Relaxed structures: Pnnm NiSb2(110) on Fd-3m ZnGa2O4(110)

3 cells of NiSb2(110) on 2 of ZnGa2O4(110), with [1-10] along [001]; the film is strained by +2.2% and +1.9% in the plane and −1.2% along its normal. The learned potential PET-MAD placed the film on the substrate, for up to three pairs of terminations. DFT then relaxed up to 6 Å on each side of the interface, with the rest of the substrate held and the rest of the film rigid, and the same atoms of each slab alone.

The interface (56 Ga, 18 Ni, 112 O, 36 Sb and 28 Zn atoms), relaxed in r2SCAN+rVV10:
250
Lattice="0 8.3223 0 -11.7696 0 0 0 0 46.08" pbc="T T F"
O -8.817 4.869 6.787
O -2.932 4.869 6.787
O -8.826 1.288 7.168
O -2.941 1.288 7.168
Ga -8.823 3.179 7.21
Ga -2.938 3.179 7.21
Zn -8.826 6.181 8.181
Zn -2.941 6.181 8.181
O -10.219 2.928 8.537
O -7.433 2.924 8.542
O -4.334 2.928 8.537
O -1.549 2.924 8.542
O -10.342 7.407 8.491
O -7.31 7.407 8.492
O -4.457 7.407 8.491
O -1.426 7.407 8.492
Ga -10.165 0.915 8.569
Ga -7.488 0.913 8.572
Ga -4.28 0.915 8.569
Ga -1.603 0.913 8.572
Zn -5.885 3.943 8.794
Zn -0.001 3.943 8.794
O -11.768 0.962 9.676
O -5.883 0.962 9.676
Ga -11.768 7.223 9.749
Ga -5.883 7.223 9.749
O -8.827 1.165 9.941
O -2.942 1.165 9.941
Ga -8.828 3.124 10.023
Ga -2.943 3.124 10.023
O -8.828 5.07 10.053
O -2.943 5.07 10.053
O -5.884 5.299 10.065
O 0 5.299 10.065
Zn -5.885 2.032 11.387
Zn 0 2.032 11.387
O -10.193 3.222 11.423
O -7.462 3.221 11.424
O -4.309 3.222 11.423
O -1.577 3.221 11.424
Ga -10.284 5.237 11.405
Ga -7.37 5.237 11.404
Ga -4.4 5.237 11.405
Ga -1.485 5.237 11.404
O -10.459 7.183 11.389
O -7.195 7.184 11.39
O -4.575 7.183 11.389
O -1.311 7.184 11.39
Zn -8.827 8.228 11.463
Zn -2.942 8.228 11.463
O -8.827 5.106 12.734
O -2.942 5.106 12.734
O -5.885 5.296 12.734
O 0 5.296 12.734
Ga -8.827 3.121 12.868
Ga -2.942 3.121 12.868
Ga -5.885 7.282 12.868
Ga 0 7.282 12.868
O -5.885 0.945 13.002
O 0 0.945 13.002
O -8.827 1.135 13.002
O -2.942 1.135 13.002
Ga -10.298 1.04 14.339
Ga -7.356 1.04 14.339
Ga -4.414 1.04 14.339
Ga -1.471 1.04 14.339
O -10.164 3.026 14.339
O -7.49 3.026 14.339
O -4.279 3.026 14.339
O -1.605 3.026 14.339
Zn -5.885 4.161 14.339
Zn 0 4.161 14.339
Zn -8.827 6.242 14.339
Zn -2.942 6.242 14.339
O -10.433 7.377 14.339
O -7.222 7.377 14.339
O -4.548 7.377 14.339
O -1.337 7.377 14.339
O -5.885 0.945 15.676
O 0 0.945 15.676
O -8.827 1.135 15.676
O -2.942 1.135 15.676
Ga -8.827 3.121 15.81
Ga -2.942 3.121 15.81
Ga -5.885 7.282 15.81
Ga 0 7.282 15.81
O -8.827 5.106 15.945
O -2.942 5.106 15.945
O -5.885 5.296 15.945
O 0 5.296 15.945
Zn -8.827 0 17.282
Zn -2.942 0 17.282
Zn -5.885 2.081 17.282
Zn 0 2.081 17.282
O -10.164 3.216 17.282
O -7.49 3.216 17.282
O -4.279 3.216 17.282
O -1.605 3.216 17.282
Ga -10.298 5.202 17.282
Ga -7.356 5.202 17.282
Ga -4.414 5.202 17.282
Ga -1.471 5.202 17.282
O -10.433 7.187 17.282
O -7.222 7.187 17.282
O -4.548 7.187 17.282
O -1.337 7.187 17.282
O -8.827 5.106 18.619
O -2.942 5.106 18.619
O -5.885 5.296 18.619
O 0 5.296 18.619
Ga -8.827 3.121 18.753
Ga -2.942 3.121 18.753
Ga -5.885 7.282 18.753
Ga 0 7.282 18.753
O -5.885 0.945 18.887
O 0 0.945 18.887
O -8.827 1.135 18.887
O -2.942 1.135 18.887
Ga -10.298 1.04 20.224
Ga -7.356 1.04 20.224
Ga -4.414 1.04 20.224
Ga -1.471 1.04 20.224
O -10.164 3.026 20.224
O -7.49 3.026 20.224
O -4.279 3.026 20.224
O -1.605 3.026 20.224
Zn -5.885 4.161 20.224
Zn 0 4.161 20.224
Zn -8.827 6.242 20.224
Zn -2.942 6.242 20.224
O -10.433 7.377 20.224
O -7.222 7.377 20.224
O -4.548 7.377 20.224
O -1.337 7.377 20.224
O -5.885 0.945 21.561
O 0 0.945 21.561
O -8.827 1.135 21.561
O -2.942 1.135 21.561
Ga -8.827 3.121 21.695
Ga -2.942 3.121 21.695
Ga -5.885 7.282 21.695
Ga 0 7.282 21.695
O -8.827 5.106 21.829
O -2.942 5.106 21.829
O -5.885 5.296 21.829
O 0 5.296 21.829
Zn -5.882 2.103 23.14
Zn -0.008 2.14 23.108
O -10.163 3.233 23.148
O -10.45 7.165 23.146
Zn -8.816 8.222 23.077
Zn -2.953 8.258 23.111
O -7.483 3.238 23.165
O -4.294 3.245 23.154
O -1.621 3.228 23.153
Ga -10.295 5.205 23.157
Ga -7.339 5.208 23.177
Ga -4.427 5.213 23.163
Ga -1.473 5.199 23.154
O -7.195 7.159 23.163
O -4.565 7.169 23.162
O -1.321 7.174 23.165
O -8.819 5.092 24.514
O -2.95 5.116 24.486
O 0 5.243 24.515
O -8.809 1.185 24.573
O -2.994 1.216 24.625
Ga -8.82 3.159 24.619
Ga -2.999 3.188 24.636
O -5.875 5.257 24.568
O -5.865 0.996 24.749
Ga -11.766 7.168 24.723
Ga -5.851 7.231 24.743
O -11.766 1.001 24.764
Ga -10.207 0.959 25.808
Ga -1.555 1.03 25.808
Ga -7.401 0.976 25.897
O -10.316 7.401 25.919
Ga -4.387 1.023 26.013
O -1.582 3.054 26.034
O -7.254 7.501 25.995
O -4.468 7.502 26.02
O -1.404 7.462 25.973
O -10.18 2.993 26.062
Zn -8.688 6.237 26.134
Zn -2.979 6.298 26.07
O -7.537 2.817 26.189
O -4.303 2.921 26.205
Zn -11.741 4.24 26.22
Zn -5.976 4.153 26.268
O -7.505 5.071 27.293
O -9.094 1.027 27.362
O -2.631 1.123 27.377
O -3.546 5.031 27.433
Ga -8.962 3.038 27.602
Ga -2.733 3.233 27.59
Sb -9.607 7.695 28.574
Sb -1.913 7.878 28.609
Sb -5.759 0.559 28.67
Sb -11.682 4.982 28.815
Sb -7.493 5.199 29.316
Sb -3.923 5.24 29.434
Ni -9.566 3.669 29.784
Ni -1.929 3.637 29.856
Ni -5.734 3.476 30.024
Ni -11.625 7.946 29.969
Ni -7.629 7.753 30.069
Ni -3.87 7.75 30.081
Sb -11.624 2.132 30.299
Sb -7.763 1.977 30.484
Sb -3.731 1.964 30.495
Sb -9.653 7.476 31.634
Sb -5.761 7.375 31.722
Sb -1.807 7.47 31.651
Sb -9.664 4.635 32.173
Sb -1.82 4.634 32.205
Sb -5.741 4.555 32.3
Sb -11.621 1.882 33.282
Sb -7.702 1.863 33.396
Sb -3.782 1.858 33.402
Ni -9.663 0.234 33.905
Ni -5.74 0.234 33.905
Ni -1.817 0.234 33.905
Ni -11.626 4.396 33.905
Ni -7.702 4.396 33.905
Ni -3.779 4.396 33.905
Sb -11.624 6.939 34.532
Sb -7.7 6.939 34.532
Sb -3.777 6.939 34.532
Sb -9.665 4.169 35.549
Sb -5.741 4.169 35.549
Sb -1.818 4.169 35.549
Sb -9.662 1.363 36.171
Sb -5.739 1.363 36.171
Sb -1.816 1.363 36.171
Sb -11.624 6.969 37.444
Sb -7.701 6.969 37.444
Sb -3.778 6.969 37.444
Ni -11.626 1.195 37.744
Ni -7.702 1.195 37.744
Ni -3.779 1.195 37.744
Ni -9.662 5.337 37.704
Ni -5.739 5.337 37.704
Ni -1.816 5.337 37.704
Sb -11.625 3.726 38.483
Sb -7.702 3.726 38.483
Sb -3.778 3.726 38.483
Sb -9.666 1.464 39.358
Sb -5.743 1.464 39.358
Sb -1.819 1.464 39.358

The strained slab of Pnnm NiSb2(110) alone (18 Ni and 36 Sb atoms), relaxed in r2SCAN+rVV10:
54
Lattice="0 8.3223 0 -11.7696 0 0 0 0 24" pbc="T T F"
Sb -9.702 7.376 6.562
Sb -1.836 7.375 6.562
Sb -5.769 0.591 6.916
Sb -11.655 5.146 7.308
Sb -7.734 5.074 7.532
Sb -3.807 5.074 7.533
Ni -5.77 3.23 8.122
Ni -9.722 3.561 8.171
Ni -1.817 3.561 8.171
Ni -7.741 7.642 8.181
Ni -3.797 7.642 8.181
Ni -11.654 7.676 8.173
Sb -11.655 1.881 8.45
Sb -7.932 1.847 8.56
Sb -3.608 1.847 8.56
Sb -5.769 7.353 9.742
Sb -9.707 7.479 9.756
Sb -1.832 7.479 9.756
Sb -5.77 4.524 10.307
Sb -9.688 4.672 10.346
Sb -1.852 4.672 10.346
Sb -11.654 1.864 11.388
Sb -7.73 1.862 11.457
Sb -3.809 1.862 11.457
Ni -9.692 0.245 12.007
Ni -5.769 0.245 12.007
Ni -1.846 0.245 12.007
Ni -11.655 4.407 12.007
Ni -7.732 4.407 12.007
Ni -3.809 4.407 12.007
Sb -11.653 6.95 12.634
Sb -7.73 6.95 12.634
Sb -3.807 6.95 12.634
Sb -9.694 4.179 13.651
Sb -5.771 4.179 13.651
Sb -1.848 4.179 13.651
Sb -9.692 1.374 14.273
Sb -5.769 1.374 14.273
Sb -1.845 1.374 14.273
Sb -11.653 6.98 15.546
Sb -7.73 6.98 15.546
Sb -3.807 6.98 15.546
Ni -11.655 1.206 15.845
Ni -7.732 1.206 15.845
Ni -3.809 1.206 15.845
Ni -9.692 5.348 15.806
Ni -5.769 5.348 15.806
Ni -1.845 5.348 15.806
Sb -11.654 3.737 16.584
Sb -7.731 3.737 16.584
Sb -3.808 3.737 16.584
Sb -9.695 1.475 17.46
Sb -5.772 1.475 17.46
Sb -1.849 1.475 17.46

The interface (56 Ga, 18 Ni, 112 O, 36 Sb and 28 Zn atoms), relaxed in r2SCAN+rVV10:
250
Lattice="0 8.3223 0 -11.7696 0 0 0 0 46.08" pbc="T T F"
O -8.817 4.869 6.932
O -2.932 4.869 6.932
O -8.826 1.288 7.312
O -2.941 1.288 7.312
Ga -8.823 3.179 7.355
Ga -2.938 3.179 7.355
Zn -8.826 6.181 8.326
Zn -2.941 6.181 8.326
O -10.342 7.407 8.636
O -7.31 7.407 8.636
O -4.457 7.407 8.636
O -1.426 7.407 8.636
Ga -10.165 0.915 8.714
Ga -7.488 0.913 8.717
Ga -4.28 0.915 8.714
Ga -1.603 0.913 8.717
O -10.219 2.928 8.681
O -7.433 2.924 8.687
O -4.334 2.928 8.681
O -1.549 2.924 8.687
Zn -5.885 3.943 8.939
Zn -0.001 3.943 8.939
O -11.768 0.962 9.82
O -5.883 0.962 9.82
Ga -11.768 7.223 9.893
Ga -5.883 7.223 9.893
O -8.827 1.165 10.085
O -2.942 1.165 10.085
Ga -8.828 3.124 10.167
Ga -2.943 3.124 10.167
O -8.828 5.07 10.197
O -2.943 5.07 10.197
O -5.884 5.299 10.209
O 0 5.299 10.209
Zn -5.885 2.032 11.531
Zn 0 2.032 11.531
Ga -10.284 5.237 11.549
Ga -7.37 5.237 11.548
Ga -4.4 5.237 11.549
Ga -1.485 5.237 11.548
O -10.459 7.183 11.533
O -7.195 7.184 11.534
O -4.575 7.183 11.533
O -1.311 7.184 11.534
O -10.193 3.222 11.568
O -7.462 3.221 11.568
O -4.309 3.222 11.568
O -1.577 3.221 11.568
Zn -8.827 8.228 11.607
Zn -2.942 8.228 11.607
O -8.827 5.106 12.878
O -2.942 5.106 12.878
O -5.885 5.296 12.878
O 0 5.296 12.878
Ga -8.827 3.121 13.012
Ga -2.942 3.121 13.012
Ga -5.885 7.282 13.012
Ga 0 7.282 13.012
O -5.885 0.945 13.147
O 0 0.945 13.147
O -8.827 1.135 13.147
O -2.942 1.135 13.147
Ga -10.298 1.04 14.483
Ga -7.356 1.04 14.483
Ga -4.414 1.04 14.483
Ga -1.471 1.04 14.483
O -10.164 3.026 14.483
O -7.49 3.026 14.483
O -4.279 3.026 14.483
O -1.605 3.026 14.483
Zn -5.885 4.161 14.483
Zn 0 4.161 14.483
Zn -8.827 6.242 14.483
Zn -2.942 6.242 14.483
O -10.433 7.377 14.483
O -7.222 7.377 14.483
O -4.548 7.377 14.483
O -1.337 7.377 14.483
O -5.885 0.945 15.82
O 0 0.945 15.82
O -8.827 1.135 15.82
O -2.942 1.135 15.82
Ga -8.827 3.121 15.955
Ga -2.942 3.121 15.955
Ga -5.885 7.282 15.955
Ga 0 7.282 15.955
O -8.827 5.106 16.089
O -2.942 5.106 16.089
O -5.885 5.296 16.089
O 0 5.296 16.089
Zn -8.827 0 17.426
Zn -2.942 0 17.426
Zn -5.885 2.081 17.426
Zn 0 2.081 17.426
O -10.164 3.216 17.426
O -7.49 3.216 17.426
O -4.279 3.216 17.426
O -1.605 3.216 17.426
Ga -10.298 5.202 17.426
Ga -7.356 5.202 17.426
Ga -4.414 5.202 17.426
Ga -1.471 5.202 17.426
O -10.433 7.187 17.426
O -7.222 7.187 17.426
O -4.548 7.187 17.426
O -1.337 7.187 17.426
O -8.827 5.106 18.763
O -2.942 5.106 18.763
O -5.885 5.296 18.763
O 0 5.296 18.763
Ga -8.827 3.121 18.897
Ga -2.942 3.121 18.897
Ga -5.885 7.282 18.897
Ga 0 7.282 18.897
O -5.885 0.945 19.031
O 0 0.945 19.031
O -8.827 1.135 19.031
O -2.942 1.135 19.031
Ga -10.298 1.04 20.368
Ga -7.356 1.04 20.368
Ga -4.414 1.04 20.368
Ga -1.471 1.04 20.368
O -10.164 3.026 20.368
O -7.49 3.026 20.368
O -4.279 3.026 20.368
O -1.605 3.026 20.368
Zn -5.885 4.161 20.368
Zn 0 4.161 20.368
Zn -8.827 6.242 20.368
Zn -2.942 6.242 20.368
O -10.433 7.377 20.368
O -7.222 7.377 20.368
O -4.548 7.377 20.368
O -1.337 7.377 20.368
O -5.885 0.945 21.705
O 0 0.945 21.705
O -8.827 1.135 21.705
O -2.942 1.135 21.705
Ga -8.827 3.121 21.84
Ga -2.942 3.121 21.84
Ga -5.885 7.282 21.84
Ga 0 7.282 21.84
O -8.827 5.106 21.974
O -2.942 5.106 21.974
O -5.885 5.296 21.974
O 0 5.296 21.974
Zn -2.955 8.266 23.25
Zn -5.908 2.09 23.304
Zn -0.004 2.099 23.292
O -10.184 3.239 23.283
O -7.495 3.234 23.306
O -4.298 3.22 23.308
O -1.619 3.217 23.308
Ga -10.307 5.213 23.296
Ga -7.358 5.209 23.308
Ga -4.432 5.205 23.299
Ga -1.47 5.199 23.287
O -10.459 7.172 23.295
O -7.203 7.174 23.304
O -4.575 7.179 23.329
O -1.336 7.176 23.309
Zn -8.834 8.255 23.253
O -8.841 5.1 24.624
O -2.953 5.091 24.612
O -5.882 5.258 24.685
O -0.03 5.266 24.653
O -8.86 1.204 24.75
O -2.981 1.186 24.811
Ga -8.864 3.157 24.753
Ga -2.973 3.157 24.769
O -0.022 0.989 24.934
Ga -5.908 7.221 24.893
Ga -0.021 7.224 24.862
O -5.931 1.044 25.008
Ga -10.254 0.964 26.103
Ga -7.508 0.978 26.115
Ga -4.379 1.009 26.115
Ga -1.554 0.967 26.081
Zn -2.953 6.372 26.076
O -10.408 7.43 26.114
O -7.319 7.439 26.118
O -1.58 2.925 26.242
O -10.257 2.986 26.221
Zn -8.858 6.305 26.187
O -4.534 7.473 26.196
O -1.393 7.461 26.184
O -7.556 3.038 26.295
O -4.294 2.982 26.341
Zn -5.929 4.141 26.324
Zn -0.044 4.194 26.294
O -8.885 1.126 27.418
O -2.874 5.056 27.55
O -3.001 1.094 27.558
Ga -8.961 3.136 27.664
Ga -2.784 3.152 27.735
O -9.252 5.17 27.76
Sb -11.132 5.598 28.517
Sb -6.768 5.617 28.628
Sb -3.901 5.869 29.037
Sb -11.14 0.212 29.233
Sb -7.152 0.229 29.332
Sb -3.221 0.27 29.5
Sb -1.438 3.05 30.173
Sb -9.164 2.97 30.289
Sb -5.226 3.053 30.333
Ni -9.169 0.398 30.926
Ni -11.139 4.614 30.861
Ni -5.24 0.496 31.034
Ni -1.258 0.452 30.967
Ni -7.205 4.618 30.96
Ni -3.313 4.691 31.106
Sb -9.181 6.21 31.468
Sb -1.292 6.242 31.512
Sb -5.391 6.298 31.629
Sb -11.103 0.727 32.601
Sb -7.241 0.716 32.606
Sb -3.235 0.74 32.679
Sb -7.19 3.544 33.225
Sb -11.129 3.563 33.19
Sb -3.271 3.542 33.273
Sb -9.158 6.347 34.39
Sb -5.234 6.347 34.39
Sb -1.311 6.347 34.39
Ni -9.159 3.801 34.908
Ni -5.236 3.801 34.908
Ni -1.313 3.801 34.908
Ni -11.12 7.975 34.936
Ni -7.197 7.975 34.936
Ni -3.273 7.975 34.936
Sb -9.158 1.275 35.594
Sb -5.235 1.275 35.594
Sb -1.312 1.275 35.594
Sb -11.12 4.079 36.543
Sb -7.196 4.079 36.543
Sb -3.273 4.079 36.543
Sb -11.119 6.884 37.217
Sb -7.196 6.884 37.217
Sb -3.273 6.884 37.217
Sb -9.16 1.264 38.491
Sb -5.237 1.264 38.491
Sb -1.314 1.264 38.491
Ni -11.123 2.954 38.731
Ni -7.2 2.954 38.731
Ni -3.277 2.954 38.731
Ni -9.158 6.992 38.658
Ni -5.235 6.992 38.658
Ni -1.312 6.992 38.658
Sb -9.161 4.525 39.246
Sb -5.238 4.525 39.246
Sb -1.315 4.525 39.246

The strained slab of Pnnm NiSb2(110) alone (18 Ni and 36 Sb atoms), relaxed in r2SCAN+rVV10:
54
Lattice="0 8.3223 0 -11.7696 0 0 0 0 24" pbc="T T F"
Sb -10.885 5.87 6.759
Sb -7.815 5.872 6.774
Sb -3.849 5.962 6.904
Sb -11.301 0.43 7.409
Sb -7.469 0.454 7.418
Sb -3.479 0.515 7.396
Sb -5.448 3.138 8.344
Sb -9.384 3.123 8.419
Sb -1.515 3.098 8.372
Ni -11.352 4.737 8.991
Ni -7.445 4.723 9.009
Ni -3.431 4.701 9.01
Ni -9.389 0.603 9.113
Ni -5.473 0.582 9.051
Ni -1.514 0.552 9.054
Sb -5.506 6.34 9.355
Sb -1.526 6.344 9.441
Sb -9.391 6.366 9.424
Sb -3.497 0.752 10.63
Sb -11.354 0.809 10.668
Sb -7.41 0.81 10.662
Sb -11.332 3.628 11.223
Sb -7.413 3.62 11.233
Sb -3.486 3.576 11.213
Sb -9.367 6.375 12.383
Sb -5.444 6.375 12.383
Sb -1.521 6.375 12.383
Ni -9.369 3.83 12.9
Ni -5.446 3.83 12.9
Ni -1.523 3.83 12.9
Ni -11.329 8.003 12.928
Ni -7.406 8.003 12.928
Ni -3.483 8.003 12.928
Sb -9.368 1.303 13.586
Sb -5.444 1.303 13.586
Sb -1.521 1.303 13.586
Sb -11.329 4.107 14.535
Sb -7.406 4.107 14.535
Sb -3.483 4.107 14.535
Sb -11.329 6.912 15.209
Sb -7.406 6.912 15.209
Sb -3.483 6.912 15.209
Sb -9.37 1.292 16.484
Sb -5.447 1.292 16.484
Sb -1.523 1.292 16.484
Ni -11.333 2.982 16.724
Ni -7.41 2.982 16.724
Ni -3.486 2.982 16.724
Ni -9.368 7.02 16.65
Ni -5.445 7.02 16.65
Ni -1.522 7.02 16.65
Sb -9.371 4.553 17.239
Sb -5.448 4.553 17.239
Sb -1.525 4.553 17.239

The interface (56 Ga, 18 Ni, 112 O, 36 Sb and 28 Zn atoms), relaxed in r2SCAN+rVV10:
250
Lattice="0 8.3223 0 -11.7696 0 0 0 0 46.08" pbc="T T F"
O -8.817 4.869 6.781
O -2.932 4.869 6.781
O -8.826 1.288 7.162
O -2.941 1.288 7.162
Ga -8.823 3.179 7.204
Ga -2.938 3.179 7.204
Zn -8.826 6.181 8.175
Zn -2.941 6.181 8.175
O -10.219 2.928 8.531
O -7.433 2.924 8.536
O -4.334 2.928 8.531
O -1.549 2.924 8.536
O -10.342 7.407 8.485
O -7.31 7.407 8.486
O -4.457 7.407 8.485
O -1.426 7.407 8.486
Ga -10.165 0.915 8.563
Ga -7.488 0.913 8.566
Ga -4.28 0.915 8.563
Ga -1.603 0.913 8.566
Zn -5.885 3.943 8.788
Zn -0.001 3.943 8.788
O -11.768 0.962 9.67
O -5.883 0.962 9.67
Ga -11.768 7.223 9.743
Ga -5.883 7.223 9.743
O -8.827 1.165 9.935
O -2.942 1.165 9.935
Ga -8.828 3.124 10.017
Ga -2.943 3.124 10.017
O -8.828 5.07 10.046
O -2.943 5.07 10.046
O -5.884 5.299 10.059
O 0 5.299 10.059
Zn -5.885 2.032 11.381
Zn 0 2.032 11.381
O -10.193 3.222 11.417
O -7.462 3.221 11.418
O -4.309 3.222 11.417
O -1.577 3.221 11.418
Ga -10.284 5.237 11.399
Ga -7.37 5.237 11.398
Ga -4.4 5.237 11.399
Ga -1.485 5.237 11.398
O -10.459 7.183 11.383
O -7.195 7.184 11.384
O -4.575 7.183 11.383
O -1.311 7.184 11.384
Zn -8.827 8.228 11.457
Zn -2.942 8.228 11.457
O -8.827 5.106 12.728
O -2.942 5.106 12.728
O -5.885 5.296 12.728
O 0 5.296 12.728
Ga -8.827 3.121 12.862
Ga -2.942 3.121 12.862
Ga -5.885 7.282 12.862
Ga 0 7.282 12.862
O -5.885 0.945 12.996
O 0 0.945 12.996
O -8.827 1.135 12.996
O -2.942 1.135 12.996
Ga -10.298 1.04 14.333
Ga -7.356 1.04 14.333
Ga -4.414 1.04 14.333
Ga -1.471 1.04 14.333
O -10.164 3.026 14.333
O -7.49 3.026 14.333
O -4.279 3.026 14.333
O -1.605 3.026 14.333
Zn -5.885 4.161 14.333
Zn 0 4.161 14.333
Zn -8.827 6.242 14.333
Zn -2.942 6.242 14.333
O -10.433 7.377 14.333
O -7.222 7.377 14.333
O -4.548 7.377 14.333
O -1.337 7.377 14.333
O -5.885 0.945 15.67
O 0 0.945 15.67
O -8.827 1.135 15.67
O -2.942 1.135 15.67
Ga -8.827 3.121 15.804
Ga -2.942 3.121 15.804
Ga -5.885 7.282 15.804
Ga 0 7.282 15.804
O -8.827 5.106 15.938
O -2.942 5.106 15.938
O -5.885 5.296 15.938
O 0 5.296 15.938
Zn -8.827 0 17.275
Zn -2.942 0 17.275
Zn -5.885 2.081 17.275
Zn 0 2.081 17.275
O -10.164 3.216 17.275
O -7.49 3.216 17.275
O -4.279 3.216 17.275
O -1.605 3.216 17.275
Ga -10.298 5.202 17.275
Ga -7.356 5.202 17.275
Ga -4.414 5.202 17.275
Ga -1.471 5.202 17.275
O -10.433 7.187 17.275
O -7.222 7.187 17.275
O -4.548 7.187 17.275
O -1.337 7.187 17.275
O -8.827 5.106 18.612
O -2.942 5.106 18.612
O -5.885 5.296 18.612
O 0 5.296 18.612
Ga -8.827 3.121 18.747
Ga -2.942 3.121 18.747
Ga -5.885 7.282 18.747
Ga 0 7.282 18.747
O -5.885 0.945 18.881
O 0 0.945 18.881
O -8.827 1.135 18.881
O -2.942 1.135 18.881
Ga -10.298 1.04 20.218
Ga -7.356 1.04 20.218
Ga -4.414 1.04 20.218
Ga -1.471 1.04 20.218
O -10.164 3.026 20.218
O -7.49 3.026 20.218
O -4.279 3.026 20.218
O -1.605 3.026 20.218
Zn -5.885 4.161 20.218
Zn 0 4.161 20.218
Zn -8.827 6.242 20.218
Zn -2.942 6.242 20.218
O -10.433 7.377 20.218
O -7.222 7.377 20.218
O -4.548 7.377 20.218
O -1.337 7.377 20.218
O -5.885 0.945 21.555
O 0 0.945 21.555
O -8.827 1.135 21.555
O -2.942 1.135 21.555
Ga -8.827 3.121 21.689
Ga -2.942 3.121 21.689
Ga -5.885 7.282 21.689
Ga 0 7.282 21.689
O -8.827 5.106 21.823
O -2.942 5.106 21.823
O -5.885 5.296 21.823
O 0 5.296 21.823
Zn -5.885 2.092 23.139
O -10.185 3.211 23.143
O -7.488 3.221 23.137
O -4.282 3.222 23.137
O -1.586 3.211 23.144
Ga -7.351 5.207 23.146
Ga -4.419 5.208 23.146
Zn -8.835 8.25 23.091
Zn -2.935 8.252 23.093
Zn -0.001 2.044 23.206
Ga -10.311 5.203 23.152
Ga -1.459 5.203 23.152
O -10.461 7.177 23.182
O -7.211 7.171 23.152
O -4.558 7.171 23.152
O -1.308 7.178 23.183
O -8.838 5.077 24.457
O -2.932 5.079 24.456
O -5.885 5.279 24.513
O 0 5.26 24.535
O -8.875 1.161 24.639
O -2.899 1.165 24.641
Ga -8.833 3.123 24.57
Ga -2.94 3.126 24.571
Ga -5.883 7.244 24.718
O -5.885 0.979 24.755
Ga 0.001 7.219 24.776
O 0.001 1 24.955
Ga -7.439 0.976 25.919
Ga -4.334 0.98 25.922
O -7.423 2.888 26.041
O -4.354 2.896 26.047
Zn -8.787 6.337 25.963
Zn -2.977 6.342 25.961
O -7.25 7.483 26.008
O -4.518 7.484 26.009
Ga -10.169 0.938 26.053
Ga -1.601 0.941 26.052
O -10.154 3.005 26.103
O -1.617 3.006 26.103
Zn -5.895 4.201 26.147
O -10.369 7.402 26.073
O -1.397 7.406 26.074
Zn -0.001 4.192 26.199
O -7.851 5.053 27.157
O -3.881 5.058 27.167
O -8.756 1.125 27.415
O -3.014 1.128 27.414
Ga -8.785 3.243 27.429
Ga -2.985 3.246 27.43
Sb -11.762 5.692 28.567
Sb -7.812 5.942 28.979
Sb -3.94 5.946 28.986
Ni -7.957 0.277 29.179
Ni -3.801 0.277 29.181
Ni -9.771 4.228 29.441
Ni -1.98 4.226 29.446
Ni -11.762 8.287 29.402
Sb -11.76 2.575 29.626
Ni -5.876 4.404 29.632
Sb -7.74 2.722 29.944
Sb -4.013 2.721 29.946
Sb -5.879 0.086 30.709
Sb -9.785 8.295 30.898
Sb -1.97 8.298 30.898
Sb -9.83 5.469 31.614
Sb -1.925 5.473 31.614
Sb -5.879 5.631 31.745
Sb -11.763 2.673 32.58
Sb -7.854 2.722 32.792
Sb -3.901 2.722 32.794
Ni -9.805 1.06 33.224
Ni -5.878 1.07 33.173
Ni -1.95 1.06 33.225
Ni -11.763 5.24 33.248
Ni -7.859 5.278 33.278
Ni -3.898 5.279 33.278
Sb -11.763 7.784 33.785
Sb -7.839 7.784 33.785
Sb -3.916 7.784 33.785
Sb -9.802 5.036 34.91
Sb -5.878 5.036 34.91
Sb -1.955 5.036 34.91
Sb -9.8 2.23 35.535
Sb -5.877 2.23 35.535
Sb -1.954 2.23 35.535
Sb -11.764 7.765 36.801
Sb -7.841 7.765 36.801
Sb -3.917 7.765 36.801
Ni -11.763 2.012 37.082
Ni -7.84 2.012 37.082
Ni -3.917 2.012 37.082
Ni -9.804 6.121 37.139
Ni -5.881 6.121 37.139
Ni -1.958 6.121 37.139
Sb -11.766 4.536 37.822
Sb -7.843 4.536 37.822
Sb -3.92 4.536 37.822
Sb -9.801 1.887 38.751
Sb -5.878 1.887 38.751
Sb -1.955 1.887 38.751
Sb -9.803 7.314 39.329
Sb -5.88 7.314 39.329
Sb -1.957 7.314 39.329

The strained slab of Pnnm NiSb2(110) alone (18 Ni and 36 Sb atoms), relaxed in r2SCAN+rVV10:
54
Lattice="0 8.3223 0 -11.7696 0 0 0 0 24" pbc="T T F"
Sb -7.848 5.87 6.806
Sb -3.925 5.87 6.806
Sb -0.001 5.87 6.806
Ni -9.809 4.3 7.343
Ni -5.886 4.3 7.343
Ni -1.963 4.3 7.343
Ni -7.847 0.04 7.375
Ni -3.924 0.04 7.375
Ni -0.001 0.04 7.375
Sb -7.848 2.624 7.541
Sb -3.925 2.624 7.541
Sb -0.002 2.624 7.541
Sb -9.809 8.277 8.808
Sb -5.886 8.277 8.808
Sb -1.962 8.277 8.808
Sb -9.809 5.46 9.503
Sb -5.886 5.46 9.503
Sb -1.962 5.46 9.503
Sb -7.846 2.668 10.462
Sb -3.923 2.668 10.462
Sb 0 2.668 10.462
Ni -9.808 1.036 11.104
Ni -5.885 1.036 11.104
Ni -1.962 1.036 11.104
Ni -7.847 5.202 11.132
Ni -3.924 5.202 11.132
Ni -0.001 5.202 11.132
Sb -7.846 7.729 11.654
Sb -3.923 7.729 11.654
Sb 0 7.729 11.654
Sb -9.809 4.981 12.78
Sb -5.885 4.981 12.78
Sb -1.962 4.981 12.78
Sb -9.807 2.176 13.405
Sb -5.884 2.176 13.405
Sb -1.961 2.176 13.405
Sb -7.848 7.711 14.671
Sb -3.924 7.711 14.671
Sb -0.001 7.711 14.671
Ni -7.847 1.957 14.952
Ni -3.924 1.957 14.952
Ni -0.001 1.957 14.952
Ni -9.811 6.066 15.009
Ni -5.888 6.066 15.009
Ni -1.965 6.066 15.009
Sb -7.85 4.481 15.692
Sb -3.927 4.481 15.692
Sb -0.003 4.481 15.692
Sb -9.808 1.832 16.621
Sb -5.885 1.832 16.621
Sb -1.962 1.832 16.621
Sb -9.81 7.259 17.199
Sb -5.887 7.259 17.199
Sb -1.964 7.259 17.199
